Relaxed structures from a DFT study of Co substituting for Cu at the (112)[1-10] symmetric tilt grain boundary in θ-CuAl2

They can include metastable forms and reference structures, such as a clean host or a free molecule. Learned potentials proposed many of the starting structures, and made any amorphous part.

A periodic cell (92 Al, 1 Co and 45 Cu atoms), relaxed in r2SCAN with the first 26 atoms held:
138
Lattice="8.4873 4.8752 0 0 9.7504 0 0 0 24.1337" pbc="T T T"
Cu 2.206 10.492 0.028
Al 5.259 6.214 0.235
Cu 5.397 8.657 0.212
Al 5.373 11.349 0.301
Al 1.018 3.475 0.866
Al 1.043 8.431 1.056
Cu 7.33 7.245 1.544
Cu 3.241 7.186 1.645
Cu 7.439 12.091 1.563
Cu 3.236 2.311 1.651
Al 3.938 4.649 1.85
Al 6.684 4.675 1.794
Al 3.839 9.618 1.832
Al 6.823 9.653 1.849
Cu 1.075 7.252 22.241
Cu 5.279 7.357 22.188
Al 4.603 9.841 22.171
Cu 5.276 12.266 22.185
Cu 1.073 2.346 22.286
Al 7.438 8.477 22.813
Al 7.352 13.242 23.09
Al 3.236 3.047 23.456
Al 3.141 7.976 23.458
Al 8.261 5.855 23.911
Al 8.46 10.733 23.936
Cu 2.489 5.522 24.067
Al 1.088 1.111 2.411
Al 1.131 5.887 2.398
Al 5.323 7.295 3.092
Al 5.346 12.128 3.078
Cu 7.453 6.041 3.744
Al 2.425 3.536 3.833
Cu 3.232 6.003 3.821
Al 2.442 8.407 3.832
Al 8.251 8.428 3.788
Cu 3.223 10.896 3.837
Cu 7.49 10.928 3.8
Al 8.256 13.328 3.771
Al 5.35 4.732 4.468
Al 5.352 9.613 4.473
Al 1.097 1.23 5.225
Al 1.117 6.1 5.231
Cu 7.476 4.846 5.849
Al 3.996 2.382 5.911
Cu 3.228 4.813 5.919
Al 3.993 7.253 5.908
Al 6.714 7.282 5.867
Cu 3.231 9.696 5.91
Cu 7.474 9.721 5.873
Al 6.708 12.165 5.873
Al 1.106 3.572 6.546
Al 1.107 8.441 6.529
Al 5.359 4.912 7.295
Al 5.356 9.789 7.315
Al 8.27 6.136 7.929
Al 8.289 11.025 7.935
Cu 3.23 3.631 8.018
Al 2.465 6.071 8.02
Cu 3.231 8.487 7.997
Cu 7.486 8.526 7.952
Al 2.452 10.959 7.988
Cu 7.483 13.405 7.954
Al 5.357 7.244 8.626
Al 5.356 12.136 8.634
Al 1.113 8.703 9.317
Al 1.089 3.68 9.366
Al 6.734 4.975 9.87
Al 6.792 9.891 9.867
Al 3.969 9.712 10.016
Cu 3.204 2.359 10.123
Cu 3.217 7.277 10.138
Al 3.853 4.782 10.161
Cu 7.413 7.376 10.159
Cu 7.424 12.29 10.217
Al 1.052 6.147 10.808
Al 1.15 1.468 11.229
Al 5.362 6.646 11.412
Al 5.242 11.627 11.396
Al 0.255 8.771 11.835
Al 8.485 8.736 11.916
Cu 5.952 9.119 11.98
Cu 6.33 4.143 12.125
Cu 3.096 6.006 12.327
Al 3.212 8.442 12.311
Al 3.024 3.221 12.407
Al 7.447 11.143 12.935
Al 7.478 6.206 13.179
Co 1.004 2.561 13.639
Cu 1.149 7.372 13.61
Cu 5.231 7.443 13.713
Cu 5.25 12.317 13.726
Al 1.808 10.046 13.842
Al 1.609 4.928 13.885
Al 4.653 4.994 13.883
Al 4.561 9.977 13.926
Al 7.403 8.684 14.46
Al 7.393 13.497 14.48
Al 3.072 2.507 15.093
Al 3.161 7.332 15.141
Al 0.249 1.34 15.775
Al 0.254 6.214 15.85
Cu 1.041 8.6 15.789
Cu 1 3.722 15.892
Cu 5.235 3.722 15.902
Al 6.039 6.208 15.895
Cu 5.277 8.62 15.881
Al 6.071 11.093 15.896
Al 3.138 5.023 16.543
Al 3.144 9.902 16.509
Al 7.367 8.546 17.304
Al 7.392 13.409 17.273
Al 1.778 2.472 17.945
Cu 1.015 4.918 17.942
Al 1.775 7.361 17.916
Cu 1.01 9.8 17.887
Cu 5.259 4.931 17.972
Al 4.492 7.375 17.958
Cu 5.253 9.822 17.973
Al 4.487 12.249 17.969
Al 7.385 6.184 18.58
Al 7.382 11.07 18.598
Al 3.125 9.727 19.343
Al 3.139 4.856 19.372
Cu 1.003 1.228 20.008
Al 0.204 3.612 19.999
Cu 1.007 6.12 20.011
Al 0.219 8.503 19.982
Al 6.042 3.677 20.052
Cu 5.261 6.148 20.052
Al 6.029 8.563 20.06
Cu 5.259 11.007 20.072
Al 3.126 2.498 20.685
Al 3.133 7.395 20.681
Al 7.385 5.94 21.376
Al 7.397 10.929 21.4
Al 1.728 4.75 21.91
Al 1.754 9.655 21.92
Al 4.547 4.926 22.078

A periodic cell (92 Al, 1 Co and 45 Cu atoms), relaxed in r2SCAN with the first 26 atoms held:
138
Lattice="8.4873 4.8752 0 0 9.7504 0 0 0 24.1337" pbc="T T T"
Cu 2.206 10.492 0.028
Al 5.259 6.214 0.235
Cu 5.397 8.657 0.212
Al 5.373 11.349 0.301
Al 1.018 3.475 0.866
Al 1.043 8.431 1.056
Cu 7.33 7.245 1.544
Cu 3.241 7.186 1.645
Cu 7.439 12.091 1.563
Cu 3.236 2.311 1.651
Al 3.938 4.649 1.85
Al 6.684 4.675 1.794
Al 3.839 9.618 1.832
Al 6.823 9.653 1.849
Cu 1.075 7.252 22.241
Cu 5.279 7.357 22.188
Al 4.603 9.841 22.171
Cu 5.276 12.266 22.185
Cu 1.073 2.346 22.286
Al 7.438 8.477 22.813
Al 7.352 13.242 23.09
Al 3.236 3.047 23.456
Al 3.141 7.976 23.458
Al 8.261 5.855 23.911
Al 8.46 10.733 23.936
Cu 2.489 5.522 24.067
Al 1.087 1.112 2.411
Al 1.132 5.884 2.398
Al 5.322 7.3 3.087
Al 5.345 12.131 3.079
Cu 7.45 6.046 3.744
Al 2.423 3.54 3.835
Cu 3.232 6.009 3.821
Al 2.443 8.412 3.834
Al 8.25 8.432 3.792
Cu 3.224 10.9 3.839
Cu 7.488 10.933 3.799
Al 8.255 13.334 3.771
Al 5.349 4.74 4.464
Al 5.35 9.613 4.475
Al 1.097 1.241 5.223
Al 1.115 6.106 5.229
Cu 7.476 4.86 5.846
Al 3.994 2.392 5.915
Cu 3.225 4.822 5.919
Al 3.995 7.263 5.911
Al 6.711 7.293 5.871
Cu 3.231 9.708 5.916
Cu 7.469 9.73 5.874
Al 6.702 12.174 5.868
Al 1.11 8.458 6.526
Al 1.102 3.583 6.551
Al 5.355 4.926 7.289
Al 5.353 9.812 7.326
Al 8.273 6.153 7.936
Al 8.29 11.041 7.924
Cu 7.483 13.416 7.935
Cu 3.225 3.644 8.019
Al 2.46 6.087 8.013
Cu 3.231 8.503 8.003
Cu 7.483 8.546 7.962
Al 2.452 10.973 8.003
Al 5.353 7.261 8.627
Al 5.35 12.158 8.659
Al 1.106 8.701 9.324
Al 1.085 3.763 9.376
Al 6.719 4.988 9.84
Al 6.788 9.927 9.868
Al 3.964 9.739 10.026
Cu 3.205 2.389 10.135
Cu 3.194 7.28 10.134
Al 3.835 4.8 10.157
Cu 7.417 7.389 10.164
Cu 7.431 12.317 10.183
Al 1.025 6.201 10.925
Al 1.145 1.426 11.062
Al 5.343 6.65 11.387
Al 5.282 11.631 11.451
Al 0.195 8.806 11.844
Al 8.421 8.78 11.912
Cu 5.903 9.097 11.948
Cu 6.258 4.168 12.074
Al 3.218 8.443 12.302
Al 3.192 3.216 12.436
Cu 3.123 6.018 12.354
Al 7.43 6.193 13.122
Al 7.343 11.103 13.149
Cu 1.031 2.531 13.628
Cu 1.118 7.366 13.581
Cu 5.214 7.432 13.703
Co 5.262 12.313 13.732
Al 4.673 4.936 13.898
Al 1.622 4.953 13.873
Al 1.769 9.942 13.866
Al 4.525 10.058 13.888
Al 7.35 8.663 14.498
Al 7.324 13.494 14.46
Al 3.208 2.49 15.112
Al 3.139 7.314 15.12
Al 0.218 1.289 15.837
Cu 0.995 8.567 15.793
Al 6.036 11.12 15.827
Cu 1.029 3.674 15.862
Cu 5.26 3.749 15.938
Al 0.237 6.169 15.851
Al 6.02 6.23 15.902
Cu 5.228 8.619 15.869
Al 3.125 5.016 16.544
Al 3.115 9.877 16.506
Al 7.36 8.526 17.285
Al 7.389 13.407 17.294
Al 1.786 2.451 17.928
Cu 1.006 4.893 17.933
Al 1.767 7.335 17.912
Cu 1.012 9.773 17.904
Cu 5.253 4.939 17.986
Al 4.479 7.383 17.964
Cu 5.254 9.828 17.952
Al 4.494 12.252 17.985
Al 7.385 6.184 18.591
Al 7.379 11.051 18.586
Al 3.13 9.722 19.342
Al 3.132 4.852 19.373
Cu 1.006 1.223 20.01
Al 0.2 3.601 19.994
Cu 1.002 6.106 20.009
Al 0.215 8.49 19.987
Al 6.041 3.679 20.059
Cu 5.259 6.152 20.054
Al 6.024 8.564 20.057
Cu 5.26 11.003 20.067
Al 3.127 2.494 20.685
Al 3.13 7.39 20.682
Al 7.385 5.942 21.378
Al 7.396 10.927 21.398
Al 1.726 4.746 21.909
Al 1.756 9.654 21.92
Al 4.545 4.929 22.08

A periodic cell (92 Al, 1 Co and 45 Cu atoms), relaxed in r2SCAN with the first 26 atoms held:
138
Lattice="8.4873 4.8752 0 0 9.7504 0 0 0 24.1337" pbc="T T T"
Cu 2.206 10.492 0.028
Al 5.259 6.214 0.235
Cu 5.397 8.657 0.212
Al 5.373 11.349 0.301
Al 1.018 3.475 0.866
Al 1.043 8.431 1.056
Cu 7.33 7.245 1.544
Cu 3.241 7.186 1.645
Cu 7.439 12.091 1.563
Cu 3.236 2.311 1.651
Al 3.938 4.649 1.85
Al 6.684 4.675 1.794
Al 3.839 9.618 1.832
Al 6.823 9.653 1.849
Cu 1.075 7.252 22.241
Cu 5.279 7.357 22.188
Al 4.603 9.841 22.171
Cu 5.276 12.266 22.185
Cu 1.073 2.346 22.286
Al 7.438 8.477 22.813
Al 7.352 13.242 23.09
Al 3.236 3.047 23.456
Al 3.141 7.976 23.458
Al 8.261 5.855 23.911
Al 8.46 10.733 23.936
Cu 2.489 5.522 24.067
Al 1.085 1.11 2.412
Al 1.129 5.886 2.394
Al 5.324 7.299 3.09
Al 5.342 12.127 3.081
Cu 7.452 6.042 3.746
Al 2.421 3.538 3.824
Cu 3.232 6.014 3.817
Al 2.443 8.415 3.834
Al 8.25 8.428 3.796
Cu 3.219 10.894 3.836
Cu 7.487 10.926 3.801
Al 8.257 13.326 3.772
Al 5.356 4.737 4.458
Al 5.347 9.612 4.479
Al 1.098 1.231 5.232
Al 1.112 6.104 5.222
Cu 7.481 4.841 5.848
Al 3.986 2.389 5.892
Cu 3.231 4.824 5.894
Al 3.998 7.269 5.901
Al 6.721 7.277 5.882
Cu 3.226 9.716 5.926
Cu 7.471 9.717 5.878
Al 6.701 12.16 5.881
Al 1.103 3.585 6.536
Al 1.107 8.445 6.527
Al 5.367 4.921 7.278
Al 5.363 9.791 7.316
Al 8.272 6.122 7.938
Al 8.28 11.014 7.941
Cu 7.456 13.382 7.95
Cu 3.234 3.661 7.966
Al 2.466 6.09 7.99
Cu 3.24 8.49 7.992
Cu 7.512 8.521 7.97
Al 2.462 11.002 8.048
Al 5.365 7.252 8.629
Al 5.289 12.137 8.67
Al 1.1 8.65 9.285
Al 1.162 3.647 9.371
Al 6.738 4.96 9.86
Al 6.748 9.883 9.852
Al 3.88 9.797 10.025
Co 3.234 2.407 10.094
Al 3.866 4.729 10.128
Cu 3.227 7.279 10.12
Cu 7.42 7.362 10.187
Cu 7.436 12.276 10.227
Al 1.064 6.138 10.749
Al 1.269 1.37 10.935
Al 5.338 6.618 11.386
Al 5.186 11.657 11.362
Al 0.29 8.797 11.817
Al 0.009 3.889 11.873
Cu 5.952 9.108 11.981
Cu 6.357 4.116 12.115
Al 3.04 3.224 12.303
Cu 3.087 6.011 12.294
Al 3.242 8.433 12.301
Al 7.45 11.189 12.843
Al 7.47 6.217 13.048
Cu 1.149 7.383 13.609
Cu 1.023 2.553 13.662
Cu 5.25 7.435 13.705
Cu 5.267 12.319 13.716
Al 4.65 4.985 13.849
Al 1.662 4.971 13.895
Al 1.807 9.974 13.858
Al 4.554 9.993 13.913
Al 7.349 8.762 14.448
Al 7.413 13.527 14.464
Al 3.144 2.519 15.113
Al 3.167 7.343 15.135
Al 0.22 1.309 15.836
Al 0.247 6.208 15.841
Cu 1.039 8.599 15.8
Cu 0.995 3.712 15.867
Cu 5.266 3.741 15.89
Al 6.03 6.219 15.873
Cu 5.258 8.63 15.875
Al 6.07 11.101 15.894
Al 3.137 5.026 16.524
Al 3.138 9.912 16.516
Al 7.369 8.538 17.288
Al 7.393 13.412 17.28
Al 1.785 2.471 17.934
Cu 1.017 4.918 17.931
Al 1.781 7.354 17.923
Cu 1.015 9.789 17.907
Cu 5.257 4.939 17.963
Al 4.49 7.381 17.958
Cu 5.257 9.824 17.971
Al 4.489 12.255 17.963
Al 7.385 6.189 18.583
Al 7.386 11.065 18.593
Al 3.138 4.854 19.366
Al 3.13 9.726 19.351
Cu 1.006 1.233 20.011
Al 0.204 3.613 19.991
Al 6.041 3.681 20.049
Cu 1.007 6.114 20.011
Cu 5.261 6.149 20.048
Al 0.219 8.499 19.992
Al 6.028 8.565 20.062
Cu 5.259 11.011 20.069
Al 3.127 2.5 20.688
Al 3.133 7.391 20.684
Al 7.385 5.941 21.374
Al 7.397 10.928 21.398
Al 1.726 4.748 21.91
Al 1.757 9.655 21.921
Al 4.548 4.928 22.077

A periodic cell (92 Al, 1 Co and 45 Cu atoms), relaxed in r2SCAN with the first 26 atoms held:
138
Lattice="8.4873 4.8752 0 0 9.7504 0 0 0 24.1337" pbc="T T T"
Cu 2.206 10.492 0.028
Al 5.259 6.214 0.235
Cu 5.397 8.657 0.212
Al 5.373 11.349 0.301
Al 1.018 3.475 0.866
Al 1.043 8.431 1.056
Cu 7.33 7.245 1.544
Cu 3.241 7.186 1.645
Cu 7.439 12.091 1.563
Cu 3.236 2.311 1.651
Al 3.938 4.649 1.85
Al 6.684 4.675 1.794
Al 3.839 9.618 1.832
Al 6.823 9.653 1.849
Cu 1.075 7.252 22.241
Cu 5.279 7.357 22.188
Al 4.603 9.841 22.171
Cu 5.276 12.266 22.185
Cu 1.073 2.346 22.286
Al 7.438 8.477 22.813
Al 7.352 13.242 23.09
Al 3.236 3.047 23.456
Al 3.141 7.976 23.458
Al 8.261 5.855 23.911
Al 8.46 10.733 23.936
Cu 2.489 5.522 24.067
Al 1.085 1.112 2.408
Al 1.129 5.882 2.399
Al 5.322 7.293 3.095
Al 5.349 12.131 3.077
Cu 7.451 6.038 3.747
Al 2.426 3.541 3.834
Cu 3.23 6.002 3.819
Al 2.442 8.407 3.824
Al 8.254 8.427 3.788
Cu 3.226 10.903 3.835
Cu 7.492 10.929 3.803
Al 8.256 13.328 3.778
Al 5.351 4.733 4.473
Al 5.363 9.615 4.467
Al 1.095 1.23 5.216
Al 1.122 6.1 5.238
Al 4.005 2.395 5.901
Cu 3.23 4.83 5.929
Cu 7.478 4.846 5.857
Al 4 7.256 5.881
Al 6.719 7.277 5.882
Cu 3.24 9.702 5.89
Cu 7.485 9.714 5.876
Al 6.72 12.162 5.89
Al 1.111 3.565 6.536
Al 1.106 8.461 6.524
Al 5.375 4.913 7.303
Al 5.372 9.793 7.298
Cu 3.238 8.508 7.939
Al 8.296 11.011 7.932
Cu 3.246 3.616 8.003
Al 8.28 6.127 7.951
Cu 7.469 8.5 7.963
Al 2.467 10.965 7.976
Cu 7.519 13.406 7.973
Al 2.491 6.114 8.053
Al 5.378 12.138 8.639
Al 5.296 7.245 8.661
Al 1.106 3.678 9.31
Al 1.193 8.647 9.348
Al 6.728 4.995 9.872
Al 6.788 9.87 9.863
Al 3.965 9.628 9.997
Cu 3.244 2.361 10.112
Al 3.877 4.868 10.078
Co 3.237 7.295 10.108
Cu 7.447 7.38 10.222
Cu 7.42 12.278 10.228
Al 1.145 6.195 10.638
Al 1.172 1.387 11.026
Al 5.259 6.786 11.339
Al 5.248 11.519 11.399
Al 0.169 3.956 11.838
Al 0.201 8.786 11.849
Cu 6.236 4.118 12.071
Cu 6.177 9.103 12.081
Al 3.111 8.366 12.242
Cu 3.075 5.938 12.26
Al 3.138 3.28 12.362
Al 7.431 6.272 12.938
Al 7.497 11.191 12.9
Cu 1.051 2.545 13.635
Cu 1.118 7.402 13.646
Cu 5.259 7.451 13.707
Cu 5.25 12.311 13.718
Al 4.659 5.029 13.878
Al 4.539 9.949 13.855
Al 1.797 9.961 13.852
Al 1.706 4.996 13.954
Al 7.371 8.745 14.446
Al 7.383 13.58 14.451
Al 3.144 2.512 15.13
Al 3.161 7.355 15.123
Al 0.226 1.313 15.823
Cu 1.019 8.606 15.813
Cu 0.992 3.705 15.861
Cu 5.26 3.748 15.889
Al 0.212 6.215 15.854
Al 6.043 6.233 15.89
Cu 5.25 8.633 15.872
Al 6.035 11.096 15.87
Al 3.133 5.039 16.524
Al 3.131 9.905 16.515
Al 7.364 8.543 17.283
Al 7.381 13.413 17.28
Al 1.783 2.472 17.931
Cu 1.011 4.92 17.927
Al 1.772 7.356 17.925
Cu 1.009 9.792 17.91
Cu 5.251 4.943 17.966
Al 4.486 7.384 17.959
Cu 5.25 9.827 17.966
Al 4.483 12.258 17.96
Al 7.379 6.193 18.583
Al 7.38 11.064 18.591
Al 3.132 4.849 19.365
Al 3.126 9.733 19.35
Cu 1.002 1.235 20.011
Al 0.202 3.615 19.988
Al 6.036 3.681 20.047
Cu 1.003 6.114 20.012
Cu 5.257 6.151 20.05
Al 0.215 8.499 19.995
Al 6.026 8.567 20.061
Cu 5.256 11.011 20.066
Al 3.126 2.502 20.69
Al 3.13 7.391 20.681
Al 7.382 5.941 21.375
Al 7.394 10.927 21.398
Al 1.726 4.747 21.909
Al 1.753 9.657 21.922
Al 4.547 4.927 22.078

A periodic cell (92 Al, 1 Co and 45 Cu atoms), relaxed in r2SCAN with the first 26 atoms held:
138
Lattice="8.4873 4.8752 0 0 9.7504 0 0 0 24.1337" pbc="T T T"
Cu 2.206 10.492 0.028
Al 5.259 6.214 0.235
Cu 5.397 8.657 0.212
Al 5.373 11.349 0.301
Al 1.018 3.475 0.866
Al 1.043 8.431 1.056
Cu 7.33 7.245 1.544
Cu 3.241 7.186 1.645
Cu 7.439 12.091 1.563
Cu 3.236 2.311 1.651
Al 3.938 4.649 1.85
Al 6.684 4.675 1.794
Al 3.839 9.618 1.832
Al 6.823 9.653 1.849
Cu 1.075 7.252 22.241
Cu 5.279 7.357 22.188
Al 4.603 9.841 22.171
Cu 5.276 12.266 22.185
Cu 1.073 2.346 22.286
Al 7.438 8.477 22.813
Al 7.352 13.242 23.09
Al 3.236 3.047 23.456
Al 3.141 7.976 23.458
Al 8.261 5.855 23.911
Al 8.46 10.733 23.936
Cu 2.489 5.522 24.067
Al 1.084 1.108 2.41
Al 1.129 5.89 2.392
Al 5.322 7.3 3.083
Al 5.343 12.135 3.073
Cu 7.447 6.042 3.742
Al 2.424 3.546 3.816
Cu 3.228 6.017 3.805
Al 2.433 8.418 3.823
Al 8.252 8.43 3.775
Cu 3.22 10.906 3.83
Cu 7.488 10.945 3.785
Al 8.249 13.337 3.774
Al 5.35 4.742 4.464
Al 5.342 9.625 4.453
Al 1.086 1.23 5.211
Al 1.115 6.121 5.218
Al 6.683 7.288 5.835
Cu 7.464 9.733 5.834
Al 3.992 2.409 5.895
Cu 3.236 4.827 5.888
Cu 7.468 4.845 5.856
Al 3.973 7.272 5.895
Cu 3.214 9.709 5.896
Al 6.706 12.169 5.877
Al 1.111 3.586 6.474
Al 1.092 8.463 6.539
Al 5.365 4.934 7.303
Al 5.323 9.838 7.267
Al 8.267 6.154 7.883
Cu 7.439 8.532 7.892
Al 2.434 11.007 7.931
Al 8.281 11.018 7.909
Cu 3.263 3.674 8.019
Al 2.483 6.091 7.971
Cu 3.203 8.514 7.989
Cu 7.454 13.401 7.982
Al 5.338 7.288 8.615
Al 5.315 12.164 8.678
Al 1.028 3.744 9.177
Al 1.079 8.403 9.343
Al 6.642 9.856 9.754
Al 7.069 4.961 9.999
Cu 3.141 2.362 10.142
Cu 3.266 7.258 10.147
Cu 7.399 7.411 10.124
Al 3.486 9.745 10.128
Cu 7.395 12.191 10.259
Al 3.292 4.805 10.351
Al 1.017 1.399 11.143
Al 0.984 6.107 11.135
Co 1.378 3.777 11.439
Al 5.273 6.312 11.41
Al 5.274 11.368 11.426
Cu 5.26 8.761 11.46
Al 0.136 8.71 11.959
Cu 6.109 4.036 12.065
Al 7.666 8.664 12.197
Al 3.239 2.99 12.533
Al 3.084 7.939 12.455
Al 7.367 6.04 13.333
Al 7.398 11.077 13.274
Cu 0.968 2.478 13.634
Al 1.711 4.933 13.626
Cu 1.068 7.344 13.715
Cu 5.312 7.436 13.674
Al 4.508 9.853 13.807
Cu 5.245 12.211 13.781
Al 4.507 5.014 13.901
Al 1.795 9.886 13.865
Al 7.363 13.459 14.562
Al 7.37 8.673 14.724
Al 3.138 2.43 15.24
Al 3.16 7.295 15.183
Cu 1.054 3.687 15.843
Al 0.303 6.125 15.843
Al 0.255 1.277 15.858
Cu 5.258 3.693 15.924
Al 6.015 6.167 15.903
Cu 1.025 8.555 15.865
Cu 5.236 8.58 15.895
Al 6.046 11.032 15.914
Al 3.149 4.97 16.529
Al 3.135 9.827 16.544
Al 7.382 13.37 17.327
Al 7.383 8.501 17.389
Al 1.786 2.444 17.945
Cu 1.031 4.884 17.942
Al 1.79 7.324 17.948
Cu 1.008 9.761 17.937
Cu 5.263 4.909 17.992
Al 4.487 7.347 17.978
Cu 5.253 9.789 17.993
Al 4.486 12.225 17.992
Al 7.386 6.15 18.609
Al 7.389 11.031 18.61
Al 3.144 4.839 19.379
Al 3.135 9.713 19.367
Cu 1.011 1.219 20.024
Al 0.211 3.597 20.009
Cu 1.01 6.097 20.018
Al 0.225 8.481 20.019
Al 6.048 3.666 20.066
Cu 5.266 6.135 20.065
Al 6.033 8.551 20.077
Cu 5.265 10.999 20.078
Al 3.131 2.489 20.697
Al 3.134 7.374 20.694
Al 7.385 5.936 21.385
Al 7.399 10.926 21.407
Al 1.733 4.745 21.914
Al 1.756 9.654 21.932
Al 4.549 4.923 22.088

A periodic cell (92 Al and 46 Cu atoms), relaxed in r2SCAN with the first 26 atoms held:
138
Lattice="8.4873 4.8752 0 0 9.7504 0 0 0 24.1337" pbc="T T T"
Cu 2.206 10.492 0.028
Al 5.259 6.214 0.235
Cu 5.397 8.657 0.212
Al 5.373 11.349 0.301
Al 1.018 3.475 0.866
Al 1.043 8.431 1.056
Cu 7.33 7.245 1.544
Cu 3.241 7.186 1.645
Cu 7.439 12.091 1.563
Cu 3.236 2.311 1.651
Al 3.938 4.649 1.85
Al 6.684 4.675 1.794
Al 3.839 9.618 1.832
Al 6.823 9.653 1.849
Cu 1.075 7.252 22.241
Cu 5.279 7.357 22.188
Al 4.603 9.841 22.171
Cu 5.276 12.266 22.185
Cu 1.073 2.346 22.286
Al 7.438 8.477 22.813
Al 7.352 13.242 23.09
Al 3.236 3.047 23.456
Al 3.141 7.976 23.458
Al 8.261 5.855 23.911
Al 8.46 10.733 23.936
Cu 2.489 5.522 24.067
Al 1.079 1.107 2.405
Al 1.125 5.887 2.391
Al 5.319 7.3 3.08
Al 5.34 12.133 3.07
Cu 7.44 6.039 3.74
Al 2.418 3.544 3.81
Cu 3.222 6.016 3.804
Al 2.424 8.416 3.816
Al 8.245 8.427 3.774
Cu 3.213 10.905 3.827
Cu 7.481 10.941 3.786
Al 8.241 13.333 3.773
Al 5.338 4.736 4.46
Al 5.333 9.621 4.451
Al 1.073 1.218 5.202
Al 1.104 6.119 5.216
Al 6.67 7.283 5.828
Cu 7.452 9.73 5.837
Al 3.983 2.405 5.894
Cu 3.22 4.827 5.888
Cu 7.452 4.841 5.853
Al 3.961 7.273 5.891
Cu 3.199 9.706 5.889
Al 6.691 12.163 5.871
Al 1.092 3.576 6.445
Al 1.078 8.455 6.532
Al 5.347 4.921 7.294
Al 5.306 9.832 7.265
Al 8.251 6.143 7.887
Cu 7.417 8.526 7.891
Al 2.405 11.013 7.925
Al 8.264 11.018 7.918
Cu 3.237 3.662 8.009
Al 2.451 6.102 7.964
Cu 3.184 8.518 7.985
Cu 7.442 13.388 7.973
Al 5.307 7.266 8.597
Al 5.305 12.153 8.665
Al 1.014 3.779 9.134
Al 1.057 8.509 9.34
Al 6.625 9.853 9.759
Al 6.968 4.947 9.951
Cu 7.37 7.393 10.087
Al 3.502 9.779 10.084
Cu 3.114 2.4 10.171
Cu 3.253 7.281 10.155
Al 3.43 4.826 10.253
Cu 7.391 12.187 10.269
Al 0.987 1.345 11.041
Al 1.072 6.237 11.115
Al 5.3 6.341 11.43
Cu 5.207 8.777 11.448
Al 5.259 11.379 11.417
Cu 1.358 3.834 11.469
Al 0.113 8.739 11.961
Cu 6.108 4.044 12.064
Al 7.54 8.55 12.221
Al 3.093 7.957 12.47
Al 3.308 3.048 12.554
Al 7.446 11.059 13.173
Al 7.413 6.026 13.378
Cu 1.003 2.526 13.619
Cu 1.085 7.342 13.698
Cu 5.347 7.45 13.675
Al 1.822 4.98 13.768
Al 4.526 9.86 13.813
Cu 5.295 12.197 13.778
Al 4.56 5.032 13.907
Al 1.809 9.917 13.852
Al 7.392 13.418 14.556
Al 7.404 8.723 14.739
Al 3.158 2.436 15.234
Al 3.183 7.312 15.194
Al 0.289 1.288 15.87
Cu 1.074 3.696 15.857
Cu 5.281 3.697 15.914
Al 0.301 6.146 15.866
Al 6.051 6.178 15.918
Cu 1.047 8.563 15.856
Cu 5.258 8.587 15.896
Al 6.061 11.033 15.916
Al 3.169 4.978 16.539
Al 3.148 9.838 16.541
Al 7.403 13.373 17.322
Al 7.398 8.505 17.399
Cu 1.023 9.764 17.939
Al 1.805 2.451 17.956
Cu 1.045 4.89 17.953
Cu 5.28 4.908 17.989
Al 1.801 7.331 17.954
Al 4.497 7.349 17.976
Cu 5.263 9.791 17.994
Al 4.5 12.229 17.99
Al 7.399 6.152 18.609
Al 7.399 11.037 18.613
Al 3.155 4.841 19.383
Al 3.143 9.714 19.369
Cu 1.018 1.222 20.027
Al 0.218 3.599 20.015
Cu 1.017 6.102 20.024
Al 0.231 8.485 20.017
Al 6.054 3.669 20.069
Cu 5.274 6.138 20.061
Al 6.04 8.554 20.082
Cu 5.27 11.001 20.078
Al 3.136 2.491 20.699
Al 3.139 7.376 20.695
Al 7.389 5.936 21.384
Al 7.401 10.925 21.408
Al 1.736 4.746 21.917
Al 1.761 9.654 21.932
Al 4.551 4.923 22.085
